Relaxed structures: CsLaPbF6

One point defect at a time was put into CsLaPbF6: La interstitial; H interstitial; Li interstitial. The perfect cell has 27 atoms. Its lattice was held, and the atoms relaxed.

CsLaPbF6 (P3), relaxed in LDA (CP2K):
{"group": "P3", "cell": {"a": 6.648, "c": 3.784}, "sites": [["Cs", "1a", 0, 0, 0.9904], ["F", "3d", 0.0636, 0.3841, 0.4733], ["F", "3d", 0.4465, 0.3527, 0.9626], ["La", "1c", "2/3", "1/3", 0.4634], ["Pb", "1b", "1/3", "2/3", 0.8961]]}

A neutral La interstitial in CsLaPbF6 (P3), 27-atom cell, spin-polarized, relaxed in r2SCAN (our DFT code):
28
Lattice="3.4051 -5.8979 -3.8384 -6.8103 0 -3.8384 3.4051 5.8979 -3.8384" pbc="T T T"
F 2.34 -0.19 -9.604
F -2.768 0.425 -8.227
F 1.022 -2.806 -8.071
Cs 0.015 -0.093 -8.044
F 2.061 2.084 -8.001
F -1.788 -3.438 -7.877
Pb 3.319 -1.724 -7.901
F 4.265 0.589 -7.872
F -2.433 3.168 -7.73
Pb 0.007 3.081 -6.717
F -4.271 -3.663 -6.093
F -1.601 1.166 -6.108
La 0.135 -4.024 -6.024
F -0.634 -1.87 -5.965
F 5.29 -1.751 -6.024
La -3.71 1.996 -6.032
La 3.528 2.084 -6.017
F 2.283 4.078 -6.02
F 2.576 -3.767 -5.879
F 2.07 0.025 -5.921
Pb -2.975 -1.669 -5.485
La 3.205 -1.761 -4.704
F 1.804 2.226 -4.16
F 1.056 -2.512 -4.102
F -3.243 0.52 -4.142
Cs -6.598 -0.029 -4.013
Cs -0.211 0.152 -4.018
F 2.064 -0.163 -2.484

A neutral La interstitial in CsLaPbF6 (P3), 27-atom cell, spin-polarized, relaxed in PBEsol (our DFT code):
28
Lattice="3.3833 -5.8601 -3.8043 -6.7667 0 -3.8043 3.3833 5.8601 -3.8043" pbc="T T T"
F 2.312 -0.175 -9.526
F -2.766 0.4 -8.134
F 1.012 -2.759 -7.991
Cs 0.016 -0.09 -7.966
Pb 3.318 -1.72 -7.863
F 2.049 2.068 -7.906
F -1.788 -3.425 -7.822
F 4.238 0.593 -7.807
F -2.419 3.157 -7.667
Pb 0.01 3.062 -6.695
F -1.565 1.17 -6.053
La 0.128 -3.989 -5.963
F -4.259 -3.674 -6.012
F 5.278 -1.733 -5.973
La -3.667 1.993 -5.968
La 3.504 2.061 -5.953
F 2.281 4.051 -5.951
F 2.545 -3.757 -5.853
F -0.672 -1.856 -5.915
F 2.071 -0.017 -5.893
Pb -2.998 -1.636 -5.472
La 3.203 -1.775 -4.716
F 1.069 -2.492 -4.067
F -3.171 0.532 -4.085
F 1.795 2.194 -4.121
Cs -6.573 -0.023 -3.958
Cs -0.191 0.128 -3.987
F 2.008 -0.1 -2.377

A neutral La interstitial in CsLaPbF6 (P3), 27-atom cell, spin-polarized, relaxed in r2SCAN+rVV10 (our DFT code):
28
Lattice="3.3784 -5.8516 -3.8145 -6.7568 0 -3.8145 3.3784 5.8516 -3.8145" pbc="T T T"
F 2.336 -0.208 -9.554
F -2.736 0.442 -8.191
F 1.014 -2.812 -8.053
Cs 0.019 -0.069 -8.033
F 2.026 2.091 -8.005
F -1.762 -3.414 -7.797
Pb 3.271 -1.691 -7.77
F 4.24 0.588 -7.813
F -2.416 3.134 -7.674
Pb -0.022 3.052 -6.597
F -4.218 -3.572 -6.123
F -1.611 1.113 -6.073
La 0.156 -3.996 -6.006
F -0.536 -1.824 -5.97
F 5.229 -1.742 -5.98
La -3.711 1.958 -6.005
La 3.486 2.082 -5.991
F 2.245 4.073 -5.98
F 2.026 0.066 -5.872
F 2.596 -3.735 -5.816
Pb -2.87 -1.676 -5.377
La 3.162 -1.74 -4.575
F 1 -2.49 -4.087
F -3.268 0.483 -4.137
F 1.769 2.218 -4.138
Cs -6.529 -0.041 -4.003
Cs -0.221 0.17 -3.99
F 2.08 -0.263 -2.549

A neutral H interstitial in CsLaPbF6 (P3), 27-atom cell, spin-polarized, relaxed in r2SCAN (our DFT code):
28
Lattice="3.4051 -5.8979 -3.8384 -6.8103 0 -3.8384 3.4051 5.8979 -3.8384" pbc="T T T"
Cs -0.05 -0.116 -11.335
F -0.844 2.217 -9.65
F -1.489 -2.07 -9.522
F 2.291 -0.118 -9.454
F -2.846 0.506 -7.865
F 0.853 -2.752 -7.805
Cs -0.048 -0.035 -7.701
F -1.617 -3.922 -7.648
F 1.912 2.112 -7.598
F -2.395 3.219 -7.567
F 3.976 0.419 -7.421
H 3.097 -0.211 -6.711
F 2.393 -0.51 -6.023
La 0.051 -3.944 -5.785
F -1.243 -1.948 -5.811
La -3.511 1.802 -5.802
F -4.59 -0.313 -5.714
F -1.133 1.713 -5.726
La 3.554 2.225 -5.731
F 2.243 4.185 -5.743
F 2.523 -3.856 -5.597
Pb -0.09 3.681 -4.792
Pb -3.278 -1.962 -4.191
Pb 3.528 -2.205 -4.137
F 1.863 2.12 -4.038
F 0.954 -2.646 -3.918
Cs 0.063 0 -3.819
F -2.764 0.444 -3.808

A neutral H interstitial in CsLaPbF6 (P3), 27-atom cell, spin-polarized, relaxed in PBEsol (our DFT code):
28
Lattice="3.3833 -5.8601 -3.8043 -6.7667 0 -3.8043 3.3833 5.8601 -3.8043" pbc="T T T"
Cs -0.041 -0.104 -11.225
F -0.852 2.188 -9.561
F -1.454 -2.047 -9.436
F 2.285 -0.118 -9.372
F -2.819 0.5 -7.793
F 0.86 -2.73 -7.733
F -1.598 -3.898 -7.581
Cs -0.041 -0.038 -7.629
F 1.9 2.095 -7.532
F -2.392 3.208 -7.505
F 3.956 0.403 -7.346
H 3.096 -0.215 -6.659
F 2.369 -0.53 -5.959
F -1.232 -1.928 -5.762
La 0.048 -3.913 -5.735
F -4.564 -0.3 -5.67
F -1.115 1.704 -5.694
La -3.481 1.798 -5.748
La 3.519 2.209 -5.675
F 2.223 4.159 -5.673
F 2.477 -3.861 -5.542
Pb -0.086 3.658 -4.756
Pb -3.258 -1.948 -4.195
Pb 3.497 -2.172 -4.104
F 1.843 2.092 -3.991
F 0.938 -2.617 -3.873
Cs 0.047 0.004 -3.774
F -2.742 0.448 -3.781

A neutral H interstitial in CsLaPbF6 (P3), 27-atom cell, spin-polarized, relaxed in r2SCAN+rVV10 (our DFT code):
28
Lattice="3.3784 -5.8516 -3.8145 -6.7568 0 -3.8145 3.3784 5.8516 -3.8145" pbc="T T T"
Cs -0.053 -0.114 -11.273
F -0.821 2.194 -9.595
F -1.474 -2.036 -9.466
F 2.267 -0.132 -9.411
F 0.853 -2.72 -7.76
F -2.827 0.49 -7.819
Cs -0.05 -0.03 -7.661
F -1.6 -3.897 -7.603
F 1.897 2.093 -7.553
F -2.365 3.192 -7.517
F 3.941 0.409 -7.392
H 3.057 -0.208 -6.667
F 2.355 -0.482 -5.971
La 0.056 -3.917 -5.75
F -1.246 -1.926 -5.792
La -3.492 1.783 -5.767
F -4.554 -0.344 -5.688
F -1.122 1.694 -5.697
La 3.531 2.21 -5.7
F 2.22 4.162 -5.726
F 2.515 -3.825 -5.583
Pb -0.099 3.646 -4.71
Pb 3.504 -2.166 -4.072
Pb -3.252 -1.955 -4.112
F 1.848 2.112 -4.01
F 0.958 -2.62 -3.897
Cs 0.067 -0.002 -3.811
F -2.735 0.437 -3.785

A neutral H interstitial in CsLaPbF6 (P3), 27-atom cell, spin-polarized, relaxed in LDA (CP2K) (doubtful):
28
Lattice="3.3242 -5.7577 -3.7837 -6.6485 0 -3.7837 3.3242 5.7577 -3.7837" pbc="T T T"
Cs -0.038 -0.113 -11.176
F -0.825 2.116 -9.494
F -1.421 -1.97 -9.368
F 2.216 -0.149 -9.351
F 0.867 -2.678 -7.683
F -2.791 0.467 -7.712
Cs -0.046 -0.036 -7.588
F -1.573 -3.809 -7.536
F 1.869 2.05 -7.51
F -2.334 3.126 -7.462
F 3.882 0.376 -7.387
H 3.031 -0.175 -6.684
F 2.317 -0.361 -5.903
La 0.056 -3.857 -5.704
F -1.223 -1.867 -5.711
F -1.07 1.683 -5.654
La -3.431 1.763 -5.709
F 2.168 4.087 -5.663
F -4.497 -0.353 -5.61
La 3.448 2.139 -5.643
F 2.47 -3.81 -5.529
Pb -0.086 3.601 -4.703
Pb -3.211 -1.937 -4.157
Pb 3.432 -2.113 -4.079
F 1.798 2.091 -3.94
F 0.949 -2.599 -3.846
Cs 0.061 -0.013 -3.764
F -2.695 0.422 -3.77

A neutral Li interstitial in CsLaPbF6 (P3), 27-atom cell, spin-polarized, relaxed in r2SCAN (our DFT code):
28
Lattice="3.4051 -5.8979 -3.8384 -6.8103 0 -3.8384 3.4051 5.8979 -3.8384" pbc="T T T"
F -1.453 -1.803 -9.778
F -0.884 2.151 -9.688
F 2.412 -0.166 -9.633
F -2.801 0.58 -8.153
F 0.838 -2.602 -7.928
Cs 0.066 0.11 -7.867
F 1.936 2.23 -7.784
F -1.502 -3.788 -7.715
F -2.462 3.411 -7.746
F 4.057 0.553 -7.387
Pb -3.228 -1.963 -7.005
F 2.525 -3.858 -6.236
F 2.336 -0.947 -6.098
F 2.157 4.338 -6.058
F -1.022 -1.894 -5.97
F -4.604 -0.053 -6.024
La 0.151 -3.957 -5.89
La -3.512 2.039 -5.933
F -1.12 1.997 -5.902
La 3.49 2.383 -5.913
Li 4.065 -0.553 -5.787
Cs 0.167 -0.014 -4.231
F 1.882 2.222 -4.126
Pb -0.257 3.696 -4.061
F 1.133 -2.672 -4.024
F -2.738 0.517 -4.027
Pb -3.313 -1.846 -3.722
Cs -0.017 0.141 -0.209

A neutral Li interstitial in CsLaPbF6 (P3), 27-atom cell, spin-polarized, relaxed in PBEsol (our DFT code):
28
Lattice="3.3833 -5.8601 -3.8043 -6.7667 0 -3.8043 3.3833 5.8601 -3.8043" pbc="T T T"
F -1.415 -1.797 -9.696
F -0.876 2.129 -9.598
F 2.393 -0.169 -9.55
F -2.763 0.576 -8.066
F 0.825 -2.583 -7.856
Cs 0.072 0.101 -7.786
F -1.5 -3.761 -7.657
F 1.918 2.2 -7.707
F -2.448 3.389 -7.678
F 4.052 0.56 -7.353
Pb -3.228 -1.948 -6.965
F 2.485 -3.847 -6.158
F 2.32 -0.901 -6.04
F -4.572 -0.055 -5.979
F 2.153 4.301 -5.992
F -1.042 -1.876 -5.904
La -3.483 2.022 -5.882
F -1.099 1.99 -5.855
La 3.469 2.356 -5.861
La 0.138 -3.926 -5.84
Li 4.064 -0.546 -5.749
Cs 0.147 -0.008 -4.181
F 1.866 2.192 -4.092
F 1.113 -2.634 -3.985
F -2.725 0.52 -3.994
Pb -0.246 3.676 -4.039
Pb -3.297 -1.844 -3.672
Cs -0.005 0.136 -0.206

A neutral Li interstitial in CsLaPbF6 (P3), 27-atom cell, spin-polarized, relaxed in r2SCAN+rVV10 (our DFT code):
28
Lattice="3.3784 -5.8516 -3.8145 -6.7568 0 -3.8145 3.3784 5.8516 -3.8145" pbc="T T T"
F -1.434 -1.785 -9.714
F 2.383 -0.175 -9.58
F -0.89 2.117 -9.62
F -2.783 0.573 -8.075
F 0.843 -2.584 -7.88
Cs 0.067 0.101 -7.807
F 1.915 2.216 -7.751
F -1.488 -3.76 -7.667
F -2.444 3.382 -7.7
F 4.022 0.54 -7.364
Pb -3.207 -1.962 -7.002
F 2.538 -3.806 -6.177
F 2.305 -0.899 -6.05
F -4.583 -0.08 -5.97
F 2.111 4.309 -5.995
La 0.171 -3.928 -5.855
F -1.013 -1.875 -5.934
La -3.479 2.009 -5.897
F -1.083 1.994 -5.871
La 3.442 2.358 -5.876
Li 4.037 -0.545 -5.745
Cs 0.154 -0.011 -4.186
F 1.851 2.204 -4.092
Pb -0.232 3.705 -4.063
F 1.133 -2.644 -3.991
F -2.705 0.51 -4.012
Pb -3.303 -1.85 -3.744
Cs -0.012 0.137 -0.192
